Relaxed point defects in SnSiO3 (P2/c)

Each is one defect in a periodic cell, named by the atoms that it adds and removes. Nearby atoms may have rearranged, and its site needn't be the most stable one. Unless it was free, the lattice is the bulk crystal's, which may come from another functional.

Si in place of one O atom (O71Si25Sn24, charge +4), relaxed in r2SCAN:
120
Lattice="6.6845 0 -11.2013 11.4915 -6.9651 -0.0916 -11.4915 -6.9651 0.0916" pbc="T T T"
O 6.87 -13.613 -11.152
O 10.948 -10.014 -10.873
O 10.923 -2.955 -10.804
O 8.739 -1.479 -10.826
Si 3.474 -11.705 -10.698
O 8.666 -8.621 -10.75
Si 3.392 -4.697 -10.678
Sn 15.007 -8.185 -10.091
Sn 3.242 -8.083 -10.062
Si 7.524 -7.667 -10.075
O 14.197 -5.99 -10.1
O 12.884 -8.357 -9.967
Si -3.691 -7.373 -9.961
O 2.538 -5.95 -10.007
O 1.079 -8.068 -9.738
Si 11.869 -9.558 -9.599
O 4.121 -10.742 -9.521
Sn 6.362 -10.737 -9.48
O 3.897 -3.682 -9.529
Si 0.238 -9.437 -9.379
Sn 12.182 -6.113 -9.386
Sn 7.26 -4.284 -9.322
O 8.124 -6.434 -9.182
O 6.527 -8.597 -9.146
Sn 0.66 -5.974 -9.132
O 6.938 -1.105 -8.909
O 1.202 -10.615 -8.829
O 1.116 -3.891 -8.845
Si -2 -5.754 -8.747
O 10.801 -8.94 -8.526
O 9.294 -11.139 -8.365
O -0.894 -8.958 -8.296
O 8.96 -4.11 -8.017
O 3.153 -8.404 -7.861
O 3.247 -1.558 -7.781
Sn 2.931 -10.654 -7.557
Si 9.766 -9.75 -7.571
Sn 3.133 -3.737 -7.558
O 13.062 -6.433 -7.549
O 6.211 -4.077 -7.475
O 6.16 -10.926 -7.409
Sn 9.339 -6.379 -7.419
O 8.566 -8.727 -7.253
O 1.423 -6.364 -7.337
Si -1.833 -9.793 -7.247
Sn 6.438 -1.421 -6.909
Sn 6.516 -8.449 -6.791
Si 13.848 -7.615 -6.808
O -2.878 -8.659 -6.669
Si 2.308 -7.565 -6.717
O 7.379 -6.311 -6.546
O -4.126 -6.254 -6.36
Sn -2.064 -6.708 -6.277
Si 6.564 -11.822 -6.125
O 1.342 -8.713 -6.059
Si 6.599 -4.93 -6.14
O -0.895 -3.157 -6.124
O -0.827 -10.253 -6.04
O 1.377 -1.766 -6.001
O 3.263 -6.957 -5.572
O 3.289 -0.017 -5.553
O 5.229 -12.187 -5.281
O 7.573 -10.854 -5.252
O 5.263 -5.285 -5.286
Si 0.061 -9.173 -5.168
O 7.591 -4.003 -5.209
Si 0.087 -2.261 -5.15
O -0.917 -7.865 -4.904
O 10.835 -7.925 -4.607
Si 4.276 -6.312 -4.475
Sn 11.594 -5.739 -4.501
O -1.916 -5.467 -4.508
Si -7.201 -6.303 -4.386
O 9.496 -5.606 -4.267
Sn 0.368 -5.474 -4.147
Si 8.464 -4.415 -3.885
Si -2.974 -4.341 -3.899
O 0.518 -3.286 -3.939
O 0.565 -9.89 -3.828
Sn 3.656 -10.061 -3.678
Sn 8.837 -7.81 -3.709
O -6.35 -7.454 -3.669
O 5.056 -7.5 -3.739
Sn 3.705 -3.12 -3.643
Sn -2.855 -8.087 -3.465
O 3.452 -12.33 -3.397
O 3.443 -5.358 -3.406
O -2.24 -10.096 -3.154
O -2.177 -3.124 -3.188
O -4.011 -5.029 -2.83
O 7.391 -5.021 -2.816
O 5.538 -10.097 -2.524
O 5.54 -3.081 -2.427
O -0.045 -12.256 -2.208
O -0.235 -5.252 -2.12
O -1.632 -7.53 -1.955
O 9.981 -7.511 -1.962
Sn -0.178 -10.074 -1.907
Sn 6.005 -7.826 -1.937
Sn -0.382 -3.005 -1.904
Sn -5.5 -7.79 -1.843
Si -5.107 -4.358 -1.793
Si 6.334 -4.338 -1.766
O 2.655 -10.1 -1.732
O 2.694 -3.086 -1.741
O -6.079 -5.562 -1.281
O 5.341 -5.534 -1.312
O 3.951 -7.833 -1.167
Si 10.627 -6.235 -1.226
Sn 3.25 -5.686 -1.185
Sn -8.205 -5.619 -1.169
O -7.487 -7.787 -1.128
Si -1.01 -6.309 -1.126
Si 3.228 -2.104 -0.575
Si 3.182 -9.126 -0.539
O -4.224 -3.847 -0.507
O -1.983 -12.242 -0.419
O -4.235 -10.807 -0.401
O -2.071 -5.404 -0.276
O 0.029 -6.939 -0.065

Si in place of one O atom (O71Si25Sn24, charge +6), loosely relaxed in r2SCAN:
120
Lattice="6.6845 0 -11.2013 11.4915 -6.9651 -0.0916 -11.4915 -6.9651 0.0916" pbc="T T T"
O -4.764 -6.93 -11.025
O 10.938 -10.08 -10.801
O 8.672 -8.685 -10.782
O 10.89 -3.072 -10.805
Si 3.52 -11.789 -10.692
Si 3.531 -4.874 -10.745
O 8.569 -1.78 -10.682
Si 1.349 -7.051 -10.557
O 2.777 -6.297 -10.435
O 14.276 -6.148 -10.191
Sn 15.01 -8.276 -10.093
Si 7.638 -7.592 -10.12
O 1.46 -8.551 -9.955
Si -3.853 -7.596 -9.867
O 12.916 -8.513 -9.841
Sn 4.217 -8.672 -9.65
Si 11.806 -9.635 -9.486
O 3.857 -3.991 -9.463
O 3.973 -10.822 -9.437
Si 0.33 -9.653 -9.432
Sn 12.21 -6.242 -9.4
Sn 7.133 -10.778 -9.266
O 8.352 -6.388 -9.344
Sn 7.024 -3.738 -9.25
O 6.684 -8.513 -9.096
O -3.038 -6.403 -9.15
O 6.753 -1.505 -8.88
O 1.116 -10.893 -8.771
O 0.953 -3.995 -8.692
O 10.737 -8.92 -8.476
Sn 0.181 -5.856 -8.547
O -0.636 -8.868 -8.369
O 8.815 -3.658 -8.007
O 8.943 -10.878 -7.902
O 3.317 -8.721 -7.694
O 3.446 -1.603 -7.749
O 1.764 -6.525 -7.566
O 13.271 -6.446 -7.624
Sn 9.314 -6.06 -7.563
Sn 2.867 -10.99 -7.454
O 6.061 -10.69 -7.448
Si 9.723 -9.532 -7.359
Sn 3.438 -3.804 -7.423
Si -1.761 -9.436 -7.305
Sn -2.336 -6.031 -7.263
O 5.929 -3.759 -7.302
O 8.693 -8.333 -7.011
O -2.657 -8.123 -6.845
Si 14.014 -7.634 -6.832
Sn 6.617 -8.167 -6.69
Si 2.469 -7.699 -6.72
O 7.298 -6.011 -6.743
Sn -4.932 -8.246 -6.621
O -4.252 -5.992 -6.576
Si 6.462 -11.591 -6.177
Si 6.521 -4.722 -6.111
O -0.911 -9.965 -6.008
O -0.844 -3 -5.99
O 1.473 -1.69 -6.014
O 1.389 -8.641 -5.927
O 3.417 -6.976 -5.639
O -8.05 -6.989 -5.47
O 5.181 -11.997 -5.264
O 7.524 -10.706 -5.278
O 5.269 -5.18 -5.186
O 7.601 -3.858 -5.22
Si 0.213 -2.129 -5.093
Si 0.121 -9.138 -5.04
O -1.96 -5.458 -4.884
Sn 11.602 -5.634 -4.687
O 10.938 -7.786 -4.589
Si 4.275 -6.262 -4.465
Sn 0.171 -5.806 -4.476
O -0.67 -7.838 -4.418
Si -7.222 -6.144 -4.375
O 9.531 -5.51 -4.251
Si -2.848 -4.306 -4.143
Si 8.47 -4.328 -3.912
O 0.788 -3.086 -3.882
O 0.586 -10.115 -3.834
Sn 8.908 -7.721 -3.789
Sn 3.604 -9.993 -3.692
O 5.084 -7.406 -3.692
Sn 3.09 -3.206 -3.683
Sn -2.73 -7.95 -3.646
O -6.244 -7.125 -3.559
O 3.298 -12.229 -3.463
O 3.281 -5.386 -3.461
O -2.063 -3.142 -3.344
O -2.23 -10.02 -3.173
O -3.807 -5.013 -2.943
O 7.389 -4.951 -2.862
O 5.506 -10.314 -2.554
O -0.218 -5.44 -2.378
O 5.692 -2.919 -2.343
O 0.177 -12.362 -2.092
O 9.892 -7.465 -1.996
Si -4.709 -4.092 -2.011
Sn -0.342 -3.181 -1.964
Sn -0.376 -10.022 -1.94
Sn 5.985 -7.572 -1.872
Sn -5.926 -7.946 -1.816
O -1.845 -7.528 -1.842
Si 6.373 -4.28 -1.77
O 2.667 -10.2 -1.689
O 2.535 -3.387 -1.605
Sn 2.443 -12.387 -1.434
O 5.293 -5.463 -1.439
O -7.844 -8.002 -1.209
O 3.981 -7.934 -1.202
Si -0.962 -6.348 -1.212
Si 10.639 -6.299 -1.201
Sn 3.134 -5.71 -1.194
Si 3.227 -9.191 -0.508
O -4.24 -4.048 -0.501
Si 3.043 -2.308 -0.492
O -1.881 -12.178 -0.423
O -4.212 -10.9 -0.369
O -1.85 -5.218 -0.417
O 0.07 -6.992 -0.146

Si in place of one O atom (O71Si25Sn24, charge -2), loosely relaxed in r2SCAN:
120
Lattice="6.6845 0 -11.2013 11.4915 -6.9651 -0.0916 -11.4915 -6.9651 0.0916" pbc="T T T"
O 8.568 -2.008 -10.914
O 8.641 -8.603 -10.76
O 10.896 -10.019 -10.682
Si 3.448 -4.796 -10.673
O 10.958 -3.207 -10.711
Si 3.443 -11.765 -10.617
Si -3.824 -7.714 -10.183
Sn 14.968 -8.263 -10.085
Si 7.685 -7.445 -10.056
O 14.17 -6.091 -10.101
O 12.87 -8.406 -9.991
O 1.449 -8.499 -9.889
Sn 3.594 -8.362 -9.931
O 2.853 -6.118 -9.947
Si -2.602 -5.868 -9.817
Si 11.863 -9.558 -9.457
O 3.893 -3.718 -9.538
Sn 7.11 -10.811 -9.432
O 3.829 -10.727 -9.435
Si 0.405 -9.628 -9.39
O 8.59 -6.278 -9.422
Sn 0.767 -6.21 -9.359
Sn 12.135 -6.139 -9.376
Sn 7.019 -3.767 -9.244
O 6.87 -1.548 -9.057
O 6.732 -8.127 -8.942
O 1.137 -10.881 -8.667
O 1.136 -3.847 -8.684
O -0.632 -8.887 -8.362
O 10.886 -8.804 -8.376
O 8.891 -3.729 -8.07
O 8.957 -10.638 -7.955
O 3.17 -1.639 -7.788
O 3.219 -8.635 -7.732
O 13.065 -6.469 -7.566
Sn 3.019 -3.828 -7.582
Sn 2.996 -10.836 -7.487
O 1.554 -6.536 -7.452
Sn 9.404 -5.974 -7.537
O 6.2 -10.687 -7.409
Sn -1.922 -5.857 -7.365
Si -1.75 -9.481 -7.324
Si 9.762 -9.397 -7.343
O 6.086 -3.651 -7.317
O 8.774 -8.173 -6.966
O -2.683 -8.247 -6.873
Sn 6.613 -8.16 -6.869
Sn -4.774 -8.063 -6.775
Si 13.877 -7.618 -6.815
O 7.37 -5.928 -6.824
Si 2.386 -7.665 -6.694
O -3.962 -5.966 -6.716
Si 6.686 -11.661 -6.225
Si 6.585 -4.669 -6.166
O -0.886 -10.016 -6.032
O 1.407 -8.687 -5.859
O -0.887 -2.926 -5.935
O 1.424 -1.636 -5.837
O 3.402 -6.977 -5.641
O -8.047 -6.946 -5.628
O 5.451 -12.299 -5.412
O 5.326 -5.23 -5.3
O 7.62 -10.821 -5.167
O 7.587 -3.835 -5.168
Si 0.098 -9.18 -5.024
Si 0.164 -2.148 -4.953
Sn -0.072 -5.731 -4.697
O -0.691 -7.875 -4.452
Si 4.371 -6.316 -4.524
Si -7.139 -6.211 -4.5
O 10.875 -7.851 -4.366
Sn 11.595 -5.705 -4.42
O 9.473 -5.548 -4.394
O -2.125 -5.621 -4.097
Si 8.479 -4.371 -3.901
O 0.537 -10.168 -3.818
Sn 8.753 -7.861 -3.825
O 0.648 -3.186 -3.827
O 3.488 -12.101 -3.745
O 5.176 -7.449 -3.75
Si -3.096 -4.378 -3.731
Sn 3.72 -3.187 -3.668
Sn -2.725 -7.835 -3.625
O -6.503 -7.377 -3.594
Sn 3.508 -10.026 -3.549
O 3.493 -5.384 -3.489
O -2.231 -10.104 -3.099
O -2.261 -3.149 -3.082
O 7.4 -5.063 -2.881
O -4.244 -5.013 -2.749
O 5.578 -3.138 -2.471
O 5.43 -10.09 -2.385
O -0.26 -12.346 -2.151
O -0.136 -5.37 -2.224
O 9.408 -7.365 -1.965
Sn -0.386 -10.129 -1.872
Sn 5.976 -7.91 -1.903
Sn -0.336 -3.253 -1.949
Sn -5.554 -7.755 -1.803
O -1.737 -7.519 -1.835
Si 6.337 -4.414 -1.816
Si -5.328 -4.425 -1.664
O 2.872 -3.385 -1.723
O 2.639 -10.287 -1.57
O 5.311 -5.585 -1.366
Sn -8.582 -5.942 -1.255
Sn 3.178 -5.743 -1.307
O -6.371 -5.602 -1.269
O 3.941 -7.986 -1.206
Si 10.404 -6.376 -1.223
Si -0.96 -6.289 -1.156
O -7.494 -8.017 -0.943
Si 3.171 -9.223 -0.46
Si 3.257 -2.388 -0.503
O -4.216 -10.945 -0.446
O -1.995 -5.231 -0.423
O -4.391 -4.049 -0.367
O -1.884 -12.282 -0.154
O -0.096 -0.338 -0.244
O 0.059 -6.857 -0.039

Si in place of one O atom (O71Si25Sn24, charge -4), loosely relaxed in r2SCAN:
120
Lattice="6.6845 0 -11.2013 11.4915 -6.9651 -0.0916 -11.4915 -6.9651 0.0916" pbc="T T T"
O 6.7 -7.001 -11.194
O 8.619 -1.911 -10.983
Si 3.391 -11.637 -10.806
O 8.609 -8.752 -10.836
O 10.973 -3.211 -10.735
O 10.98 -9.996 -10.628
Si 3.449 -4.744 -10.646
O 14.106 -5.963 -10.3
Si -3.93 -7.764 -10.249
Si 7.65 -7.666 -10.055
Sn 15.054 -8.103 -10.027
O 1.404 -8.441 -9.855
O 12.948 -8.366 -9.923
Sn 3.556 -8.298 -9.949
O 2.749 -5.975 -9.859
O 3.69 -10.503 -9.683
Si -3.163 -5.687 -9.698
O 3.988 -3.648 -9.569
Si 0.395 -9.617 -9.393
Si 11.953 -9.537 -9.4
O 8.57 -6.52 -9.398
Sn 12.139 -6.088 -9.416
Sn 0.725 -6.098 -9.251
Sn 6.958 -3.875 -9.324
O 6.741 -1.755 -9.272
O 6.691 -8.415 -9.002
Sn 5.94 -12.497 -8.682
O 1.142 -10.884 -8.704
O 1.235 -3.84 -8.665
O -0.691 -8.933 -8.391
O 10.993 -8.82 -8.284
O 8.818 -3.785 -8.113
O 3.271 -8.623 -7.781
O 9.245 -10.799 -7.707
O 13.228 -6.392 -7.667
O 3.261 -1.61 -7.729
Sn 3.128 -10.971 -7.642
Sn 3.239 -3.799 -7.579
Sn 9.343 -6.096 -7.544
O 5.912 -3.915 -7.466
Si -1.866 -9.494 -7.389
O 1.534 -6.583 -7.398
Sn -2.01 -5.917 -7.403
O 6.325 -10.881 -7.19
Si 9.913 -9.467 -7.225
Sn 6.642 -8.484 -6.961
O -2.789 -8.229 -7.047
O 8.824 -8.295 -6.95
Sn -4.928 -7.886 -6.864
Si 13.99 -7.516 -6.818
O 7.354 -6.061 -6.825
Si 2.392 -7.748 -6.716
Si 6.526 -4.793 -6.254
O -1.004 -9.987 -6.064
O -3.701 -5.977 -6.073
Si 6.836 -11.668 -5.882
O 1.393 -8.804 -5.948
O 3.577 -13.739 -5.789
O -0.703 -2.835 -5.776
O 1.518 -1.411 -5.754
O 3.357 -7.089 -5.597
O 5.285 -5.321 -5.334
O 7.513 -3.881 -5.308
Sn -0.073 -5.674 -5.171
Si 0.032 -9.14 -5.119
O 5.557 -12.192 -5.03
O 7.703 -10.636 -4.949
Si 0.307 -1.98 -4.831
O -0.691 -7.752 -4.677
Si 4.33 -6.366 -4.526
Sn 11.558 -5.557 -4.493
Si -7.129 -6.191 -4.402
O 9.44 -5.498 -4.448
O 10.939 -7.705 -4.31
O -1.925 -5.461 -4.021
Si 8.396 -4.339 -4.012
Sn 8.786 -7.814 -3.866
O 0.397 -10.044 -3.828
Sn -2.697 -7.573 -3.743
O 5.134 -7.484 -3.725
Sn 3.607 -3.184 -3.738
O 0.876 -2.932 -3.672
O 3.406 -12.148 -3.649
Sn 3.611 -10.053 -3.551
O -6.601 -7.44 -3.556
Si -2.916 -4.26 -3.599
O 3.447 -5.406 -3.518
O -2.356 -10.069 -3.18
O 7.305 -5.064 -3.018
O -2.112 -3.025 -2.951
O -4.044 -4.983 -2.647
O 5.495 -3.126 -2.595
O 5.524 -10.103 -2.44
O -0.224 -12.307 -2.25
O -1.599 -7.467 -1.965
O 9.327 -7.256 -2.003
O 0.008 -5.27 -1.987
Si 6.262 -4.394 -1.951
Sn -0.598 -10.011 -1.924
Sn 5.978 -7.871 -1.884
Sn -5.543 -7.798 -1.823
Sn -0.184 -3.204 -1.835
Si -5.229 -4.407 -1.661
O 2.886 -3.389 -1.724
O 2.813 -10.4 -1.551
O 5.267 -5.567 -1.436
Si 10.386 -6.288 -1.329
Sn 3.122 -5.728 -1.342
O -6.277 -5.582 -1.292
O 3.948 -8.031 -1.195
Sn -8.571 -5.769 -1.186
Si -0.9 -6.281 -1.114
O -7.428 -8.012 -0.941
O -4.282 -10.844 -0.635
Si 3.298 -2.364 -0.529
O -1.944 -12.113 -0.383
Si 3.222 -9.281 -0.43
O -2.039 -5.333 -0.368
O -4.354 -3.953 -0.349
O -0.155 -0.292 -0.346

Si in place of one O atom (O71Si25Sn24, charge +3, atomic moments summing to 0.7 μB), loosely relaxed in r2SCAN:
120
Lattice="6.6845 0 -11.2013 11.4915 -6.9651 -0.0916 -11.4915 -6.9651 0.0916" pbc="T T T"
O 6.686 -13.868 -11.155
O 6.652 -6.876 -11.153
Si 1.398 -6.932 -10.921
O 10.948 -2.989 -10.876
O 8.716 -1.581 -10.913
O 10.871 -10.002 -10.754
O 8.594 -8.645 -10.834
Si 3.483 -4.758 -10.778
Si 3.455 -11.716 -10.683
O 2.825 -6.246 -10.474
O 14.2 -6.058 -10.155
Sn 14.904 -8.192 -10.131
Si 7.628 -7.569 -10.058
O 1.437 -8.377 -10.044
Si -3.805 -7.578 -9.995
O 12.798 -8.351 -9.899
Sn 4.133 -8.573 -9.679
Si 0.353 -9.517 -9.503
Si 11.762 -9.513 -9.475
O 3.902 -10.726 -9.445
Sn 12.128 -6.114 -9.429
O 3.867 -3.966 -9.438
O 8.437 -6.425 -9.292
Sn 7.118 -3.83 -9.294
Sn 7.147 -10.796 -9.246
O -3.065 -6.409 -9.173
O 6.867 -1.613 -9.06
O 6.714 -8.502 -9.026
O 1.13 -10.752 -8.819
Sn 0.204 -5.788 -8.755
O 1.022 -3.834 -8.689
O 10.717 -8.86 -8.409
O -0.655 -8.801 -8.424
O 8.962 -3.772 -8.12
O 8.945 -10.841 -7.999
O 3.23 -1.568 -7.799
O 3.229 -8.631 -7.731
O 1.707 -6.404 -7.567
O 13.128 -6.374 -7.626
Sn 2.811 -10.88 -7.476
Sn 9.373 -6.093 -7.481
Sn 3.076 -3.783 -7.516
Si -1.736 -9.49 -7.37
O 6.184 -10.639 -7.343
Si 9.687 -9.551 -7.337
Sn -2.279 -6.145 -7.307
O 6.168 -3.705 -7.33
O 8.665 -8.372 -6.92
O -2.754 -8.295 -6.9
Sn -4.97 -8.348 -6.793
Si 13.864 -7.574 -6.847
Sn 6.58 -8.216 -6.714
Si 2.406 -7.597 -6.739
O 7.351 -6.021 -6.742
O -4.197 -6.017 -6.609
Si 6.554 -11.645 -6.128
O -0.856 -9.984 -6.085
Si 6.6 -4.718 -6.121
O -0.885 -3.071 -5.979
O 1.351 -1.64 -5.996
O 1.353 -8.559 -5.939
O 3.399 -6.917 -5.672
O 3.319 -13.879 -5.62
O 5.217 -12.104 -5.336
O 5.308 -5.19 -5.254
O 7.638 -3.869 -5.173
O 7.565 -10.848 -5.114
Si 0.122 -9.167 -5.06
Si 0.153 -2.202 -5.052
Si 4.317 -6.264 -4.506
Sn 11.627 -5.758 -4.461
O -0.692 -7.915 -4.376
O 10.866 -7.924 -4.442
Si -7.165 -6.255 -4.449
Sn 0.001 -5.764 -4.417
O 9.519 -5.589 -4.343
O -2.13 -5.679 -4.195
O 0.638 -10.187 -3.916
Si 8.536 -4.381 -3.897
O 0.757 -3.195 -3.904
O -6.271 -7.428 -3.825
Sn 3.247 -3.22 -3.772
Sn 8.823 -7.854 -3.714
O 5.08 -7.438 -3.738
Si -3.071 -4.425 -3.731
Sn 3.6 -10.098 -3.648
Sn -2.667 -7.931 -3.547
O 3.371 -5.369 -3.481
O 3.543 -12.35 -3.381
O -2.145 -10.096 -3.145
O -2.177 -3.217 -3.111
O 7.463 -5.039 -2.848
O -4.193 -5.058 -2.7
O 5.623 -3.105 -2.52
O 5.464 -10.076 -2.43
O -0.095 -12.35 -2.174
O -0.077 -5.435 -2.245
Sn -5.451 -8.082 -2.138
Sn -0.198 -10.171 -1.951
Sn 5.987 -7.834 -1.938
O 9.721 -7.47 -1.9
Sn -0.312 -3.19 -1.944
O -1.823 -7.461 -1.757
Si 6.371 -4.375 -1.832
O 2.677 -10.166 -1.705
Si -5.292 -4.401 -1.655
O 2.685 -3.21 -1.745
O 5.327 -5.539 -1.419
O -7.471 -7.887 -1.284
O 3.95 -7.871 -1.168
Si 10.531 -6.29 -1.19
Sn 3.22 -5.694 -1.222
Si -0.96 -6.271 -1.13
Sn -7.928 -5.609 -1.068
Si 3.226 -2.154 -0.645
Si 3.168 -9.152 -0.535
O -1.887 -5.07 -0.476
O -4.252 -10.861 -0.427
O -4.332 -3.899 -0.394
O -1.931 -12.167 -0.332

Si in place of one O atom (O71Si25Sn24, charge +1, atomic moments summing to 0.6 μB), loosely relaxed in r2SCAN:
120
Lattice="6.6845 0 -11.2013 11.4915 -6.9651 -0.0916 -11.4915 -6.9651 0.0916" pbc="T T T"
O 6.627 -6.899 -11.151
O 6.718 -13.819 -11.13
O 10.994 -2.913 -10.87
O 8.729 -1.565 -10.914
O 10.885 -9.993 -10.754
O 8.606 -8.635 -10.849
Si 1.297 -6.91 -10.798
Si 3.458 -4.781 -10.813
Si 3.437 -11.702 -10.692
O 2.803 -6.255 -10.476
Sn 14.878 -8.169 -10.161
O 14.187 -6.039 -10.153
Si 7.629 -7.575 -10.066
Si -3.775 -7.555 -9.971
O 1.509 -8.391 -9.921
O 12.771 -8.281 -9.943
Sn 4.008 -8.531 -9.714
O 3.859 -10.701 -9.46
Si 0.361 -9.499 -9.454
Si 11.787 -9.478 -9.492
O 3.9 -3.974 -9.492
Sn 12.109 -6.086 -9.418
O 8.437 -6.422 -9.312
Sn 7.108 -3.811 -9.317
Sn 7.157 -10.809 -9.226
O -3.033 -6.429 -9.101
O 6.856 -1.611 -9.083
O 6.762 -8.516 -9.015
O 1.107 -10.758 -8.774
Sn 0.171 -5.689 -8.689
O 1.14 -3.744 -8.738
O 10.735 -8.854 -8.414
O -0.682 -8.806 -8.398
O 8.979 -3.818 -8.146
O 8.918 -10.797 -8.003
O 3.206 -1.555 -7.831
O 3.278 -8.633 -7.704
O 1.761 -6.401 -7.572
O 13.1 -6.382 -7.615
Sn 3.096 -3.787 -7.567
Sn 2.832 -10.863 -7.473
Sn 9.376 -6.093 -7.497
Si -1.766 -9.521 -7.364
O 6.177 -3.734 -7.364
O 6.156 -10.611 -7.33
Si 9.691 -9.536 -7.346
Sn -2.301 -6.167 -7.153
O -2.836 -8.388 -6.904
O 8.681 -8.35 -6.912
Sn -5.002 -8.325 -6.788
Sn 6.578 -8.232 -6.752
Si 13.859 -7.577 -6.85
O 7.366 -6.029 -6.752
Si 2.424 -7.596 -6.735
O -4.357 -6.042 -6.66
Si 6.505 -11.646 -6.127
O -0.871 -9.988 -6.076
Si 6.606 -4.73 -6.146
O 1.369 -8.604 -5.988
O -0.878 -3.055 -5.992
O 1.367 -1.64 -5.967
O 3.345 -13.871 -5.655
O 3.387 -6.953 -5.617
O 5.167 -12.029 -5.295
O 5.306 -5.202 -5.289
O 7.588 -10.888 -5.152
O 7.627 -3.885 -5.179
Si 0.138 -9.168 -5.077
Si 0.151 -2.201 -5.039
Si 4.347 -6.279 -4.5
O -0.614 -7.901 -4.38
O 10.86 -7.911 -4.449
Si -7.179 -6.244 -4.44
Sn 11.622 -5.751 -4.447
Sn 0.024 -5.745 -4.437
O 9.513 -5.589 -4.338
O -2.071 -5.621 -4.105
O 0.637 -10.2 -3.932
Si 8.523 -4.386 -3.895
O 0.692 -3.203 -3.883
O -6.245 -7.384 -3.831
Sn 8.826 -7.867 -3.689
O 5.148 -7.432 -3.749
Si -3.07 -4.401 -3.724
Sn 3.468 -3.194 -3.67
Sn 3.568 -10.15 -3.631
Sn -2.678 -7.913 -3.636
O 3.441 -5.372 -3.454
O 3.483 -12.368 -3.389
O -2.156 -10.11 -3.142
O -2.21 -3.167 -3.1
O 7.436 -5.04 -2.855
O -4.207 -5.038 -2.73
O 5.478 -10.046 -2.474
O 5.529 -3.167 -2.525
O -0.105 -12.329 -2.168
O -0.039 -5.447 -2.229
Sn -5.4 -8.055 -2.106
Sn -0.222 -10.139 -1.97
Sn 6.005 -7.898 -1.946
O 9.747 -7.461 -1.88
Sn -0.292 -3.216 -1.947
O -1.792 -7.493 -1.817
Si 6.335 -4.4 -1.832
O 2.658 -10.171 -1.701
Si -5.341 -4.421 -1.688
O 2.693 -3.291 -1.69
O -7.548 -7.956 -1.449
O 5.328 -5.569 -1.361
O 3.967 -7.897 -1.188
Si -0.963 -6.299 -1.159
Si 10.548 -6.274 -1.17
Sn 3.217 -5.727 -1.225
Sn -7.782 -5.697 -1.021
Si 3.226 -2.156 -0.656
Si 3.173 -9.166 -0.546
O -1.917 -5.111 -0.522
O -4.268 -10.856 -0.448
O -4.356 -3.918 -0.424
O -1.939 -12.163 -0.321

Si in place of one O atom (O71Si25Sn24, charge +5, atomic moments summing to 0.7 μB), loosely relaxed in r2SCAN:
120
Lattice="6.6845 0 -11.2013 11.4915 -6.9651 -0.0916 -11.4915 -6.9651 0.0916" pbc="T T T"
O 6.678 -13.88 -11.106
O 8.643 -8.725 -10.771
O 10.887 -3.09 -10.804
O 8.627 -1.689 -10.82
Si 3.496 -11.733 -10.725
O 10.932 -10.081 -10.742
Si 1.328 -6.949 -10.731
Si 3.552 -4.857 -10.702
O 2.791 -6.274 -10.388
O 14.258 -6.089 -10.201
Sn 14.97 -8.213 -10.102
Si 7.644 -7.607 -10.091
O 1.379 -8.429 -10.015
O 12.863 -8.419 -9.88
Si -3.838 -7.609 -9.924
Sn 4.191 -8.599 -9.706
O 3.95 -10.753 -9.482
Si 0.323 -9.58 -9.462
Si 11.808 -9.567 -9.455
Sn 12.17 -6.148 -9.432
O 3.909 -3.999 -9.411
O 8.41 -6.429 -9.334
Sn 7.041 -3.787 -9.256
Sn 7.136 -10.795 -9.239
O -3.058 -6.416 -9.171
O 6.672 -8.502 -9.067
O 6.806 -1.575 -8.956
O 1.143 -10.803 -8.802
Sn 0.224 -5.791 -8.613
O 1.034 -3.884 -8.635
O -0.665 -8.852 -8.378
O 10.735 -8.882 -8.435
O 8.939 -10.854 -7.958
O 8.875 -3.743 -8.044
O 3.285 -8.652 -7.75
O 3.339 -1.574 -7.785
O 13.186 -6.4 -7.649
Sn 2.87 -10.914 -7.492
O 1.747 -6.435 -7.499
Sn 9.339 -6.065 -7.542
O 6.108 -10.683 -7.391
Si 9.701 -9.537 -7.351
Sn 3.24 -3.777 -7.447
Si -1.762 -9.486 -7.319
Sn -2.316 -6.105 -7.299
O 6.037 -3.721 -7.306
O 8.677 -8.344 -6.977
O -2.723 -8.231 -6.86
Si 13.93 -7.589 -6.862
O 7.321 -6.014 -6.755
Sn -4.956 -8.307 -6.678
Sn 6.602 -8.179 -6.705
Si 2.455 -7.656 -6.728
O -4.22 -6.01 -6.561
Si 6.506 -11.618 -6.138
Si 6.555 -4.721 -6.121
O -0.887 -9.992 -6.027
O 1.394 -8.642 -5.961
O -0.876 -3.029 -5.978
O 1.413 -1.659 -6.027
O 3.363 -13.877 -5.625
O 3.428 -7.002 -5.625
O 5.201 -12.014 -5.25
O 7.56 -10.76 -5.204
O 5.288 -5.198 -5.224
O 7.615 -3.865 -5.198
Si 0.134 -9.148 -5.061
Si 0.185 -2.15 -5.084
Sn 11.59 -5.68 -4.674
O 10.906 -7.815 -4.563
Si 4.313 -6.281 -4.477
O -1.978 -5.536 -4.538
O -0.663 -7.86 -4.434
Si -7.225 -6.18 -4.417
Sn 0.144 -5.78 -4.44
O 9.537 -5.525 -4.261
Si -2.884 -4.324 -3.978
O 0.623 -10.119 -3.856
Si 8.489 -4.343 -3.899
O 0.768 -3.105 -3.889
Sn 8.876 -7.76 -3.766
Sn 3.557 -10.046 -3.659
O 5.119 -7.424 -3.7
O -6.316 -7.276 -3.698
Sn 3.232 -3.213 -3.704
Sn -2.707 -7.902 -3.64
O 3.351 -5.389 -3.459
O 3.335 -12.273 -3.447
O -2.217 -10.035 -3.156
O -2.107 -3.124 -3.224
O 7.412 -5.008 -2.864
O -3.909 -4.997 -2.818
O 5.558 -3.09 -2.451
O 5.415 -10.324 -2.431
O -0.112 -5.406 -2.296
O 0.158 -12.371 -2.099
Sn -0.353 -10.04 -1.958
Sn -5.687 -8.046 -1.995
O 9.837 -7.441 -1.974
Sn -0.273 -3.158 -1.955
Sn 5.959 -7.654 -1.859
O -1.785 -7.483 -1.861
Si -4.794 -4.084 -1.874
Si 6.344 -4.358 -1.811
O 2.607 -3.351 -1.659
O 2.659 -10.285 -1.637
Sn 2.485 -12.49 -1.437
O 5.314 -5.563 -1.412
O -7.621 -8.008 -1.237
O 3.936 -7.983 -1.212
Si -0.925 -6.314 -1.185
Si 10.609 -6.281 -1.201
Sn 3.132 -5.704 -1.213
Si 3.142 -2.266 -0.558
Si 3.207 -9.237 -0.483
O -1.899 -12.134 -0.44
O -4.254 -10.878 -0.422
O -1.853 -5.193 -0.415
O -4.243 -3.984 -0.394
O 0.062 -6.978 -0.089
